Relaxed structures: Fm-3m Al(100) on F-43m TaRuSb(100)

5 cells of Al(100) on 2 of TaRuSb(100), with [031] along [001]; the film is strained by −2.4% and −2.4% in the plane and +2.8% along its normal. The learned potential PET-MAD placed the film on the substrate, for up to three pairs of terminations. DFT then relaxed up to 6 Å on each side of the interface, with the rest of the substrate held and the rest of the film rigid, and the same atoms of each slab alone.

The interface (Al30Ru16Sb16Ta16), relaxed in r2SCAN+rVV10:
78
Lattice="4.342 4.342 0 -4.342 4.342 0 0 0 50.4" pbc="T T F"
Ru 0 6.51 7.324
Sb 0 0.266 8.339
Sb -0.002 4.067 8.337
Ta -2.034 6.514 8.667
Ta 2.028 6.514 8.668
Ru -2.171 4.342 10.092
Ru 2.17 4.343 10.09
Ta -0.001 0.015 11.58
Ta -0.001 4.331 11.58
Sb -2.167 6.513 11.637
Sb 2.165 6.512 11.637
Ru 0 2.171 13.133
Ru 0 6.513 13.133
Sb 0 0 14.668
Ta -2.171 2.171 14.668
Ta 2.171 2.171 14.668
Sb 0 4.342 14.668
Ru -2.171 4.342 16.203
Ru 2.171 4.342 16.203
Ta 0 0 17.738
Sb -2.171 2.171 17.738
Sb 2.171 2.171 17.738
Ta 0 4.342 17.738
Ru 0 2.171 19.273
Ru 0 6.513 19.273
Sb 0 0 20.808
Ta -2.171 2.171 20.808
Ta 2.171 2.171 20.808
Sb 0 4.342 20.808
Ru -2.171 4.342 22.343
Ru 2.171 4.342 22.343
Ta 0 0 23.878
Sb -2.171 2.171 23.878
Sb 2.171 2.171 23.878
Ta 0 4.342 23.878
Ru 0 2.171 25.414
Ru 0 6.513 25.414
Sb 0.001 0.001 26.949
Sb -0.001 4.341 26.949
Ta -2.167 6.514 26.94
Ta 2.167 6.514 26.94
Ru -2.171 4.344 28.489
Ru 2.171 4.344 28.462
Sb -2.097 6.534 29.987
Sb 2.097 6.497 29.987
Ta -4.322 4.323 30.052
Ta -0.019 4.367 30.053
Ru 0 2.175 31.392
Al 0 6.517 32.008
Al -0.808 4.082 32.853
Al -3.534 4.612 32.853
Al 1.78 3.029 32.968
Al 2.562 5.668 32.97
Al 0 2.179 34.948
Al -2.615 3.04 34.886
Al 3.496 3.909 34.935
Al 0.847 4.79 34.934
Al -1.727 5.659 34.885
Al 0 6.521 36.943
Al 1.729 3.055 36.976
Al -0.874 3.905 36.961
Al -3.468 4.795 36.961
Al 2.614 5.646 36.976
Al 0 2.179 39.015
Al -2.605 3.048 39.015
Al 3.474 3.916 39.015
Al 0.869 4.784 39.015
Al -1.737 5.653 39.015
Al 1.735 3.047 41.071
Al -0.87 3.916 41.071
Al -3.475 4.784 41.071
Al 2.604 5.653 41.071
Al -0.002 6.521 41.071
Al 0 2.178 43.136
Al -2.606 3.046 43.136
Al 3.473 3.914 43.136
Al 0.868 4.783 43.136
Al -1.737 5.651 43.136

The strained slab of Fm-3m Al(100) alone (Al30), relaxed in r2SCAN+rVV10:
30
Lattice="4.342 4.342 0 -4.342 4.342 0 0 0 24" pbc="T T F"
Al 1.739 3.053 6.951
Al -0.866 3.922 6.951
Al -3.471 4.79 6.951
Al 2.607 5.659 6.951
Al 0.002 6.527 6.951
Al 0.002 2.185 8.988
Al -2.603 3.053 8.988
Al 3.476 3.922 8.988
Al 0.871 4.79 8.988
Al -1.735 5.659 8.988
Al 1.739 3.053 11.005
Al -0.866 3.922 11.005
Al -3.471 4.79 11.005
Al 2.607 5.658 11.005
Al 0.002 6.527 11.005
Al 0.002 2.185 13.023
Al -2.603 3.053 13.023
Al 3.476 3.922 13.023
Al 0.87 4.79 13.023
Al -1.735 5.658 13.023
Al 1.737 3.053 15.079
Al -0.868 3.921 15.079
Al -3.473 4.79 15.079
Al 2.606 5.658 15.079
Al 0 6.527 15.079
Al 0.002 2.183 17.144
Al -2.604 3.051 17.144
Al 3.475 3.92 17.144
Al 0.87 4.788 17.144
Al -1.735 5.657 17.144
